Relaxed crystal structures

ThMn2Be2 (I4/mmm), relaxed in r2SCAN:
{"group": "I4/mmm", "cell": {"a": 3.921, "c": 10.641}, "sites": [["Th", "2a", 0, 0, 0], ["Mn", "4d", 0, 0.5, 0.25], ["Be", "4e", 0, 0, 0.3928]]}

ThMn2As2 (I4/mmm), relaxed in r2SCAN:
{"group": "I4/mmm", "cell": {"a": 3.913, "c": 12.677}, "sites": [["Th", "2a", 0, 0, 0], ["Mn", "4d", 0, 0.5, 0.25], ["As", "4e", 0, 0, 0.3778]]}

ThV2Ge2 (I4/mmm), relaxed in r2SCAN:
{"group": "I4/mmm", "cell": {"a": 4.065, "c": 11.402}, "sites": [["Th", "2a", 0, 0, 0], ["V", "4d", 0, 0.5, 0.25], ["Ge", "4e", 0, 0, 0.3859]]}

ThMn2Cu2 (I4/mmm), relaxed in r2SCAN:
{"group": "I4/mmm", "cell": {"a": 3.897, "c": 11.837}, "sites": [["Th", "2a", 0, 0, 0], ["Mn", "4d", 0, 0.5, 0.25], ["Cu", "4e", 0, 0, 0.3955]]}

ThMn2Zn2 (I4/mmm), relaxed in r2SCAN:
{"group": "I4/mmm", "cell": {"a": 4.108, "c": 11.417}, "sites": [["Th", "2a", 0, 0, 0], ["Mn", "4d", 0, 0.5, 0.25], ["Zn", "4e", 0, 0, 0.3918]]}

ThMn2Al2 (I4/mmm), relaxed in r2SCAN:
{"group": "I4/mmm", "cell": {"a": 4.344, "c": 10.344}, "sites": [["Th", "2a", 0, 0, 0], ["Al", "4d", 0, 0.5, 0.25], ["Mn", "4e", 0, 0, 0.3856]]}

ThMn2Be2 (I4/mmm), relaxed in r2SCAN:
{"group": "I4/mmm", "cell": {"a": 4.199, "c": 9.348}, "sites": [["Th", "2a", 0, 0, 0], ["Be", "4d", 0, 0.5, 0.25], ["Mn", "4e", 0, 0, 0.3604]]}
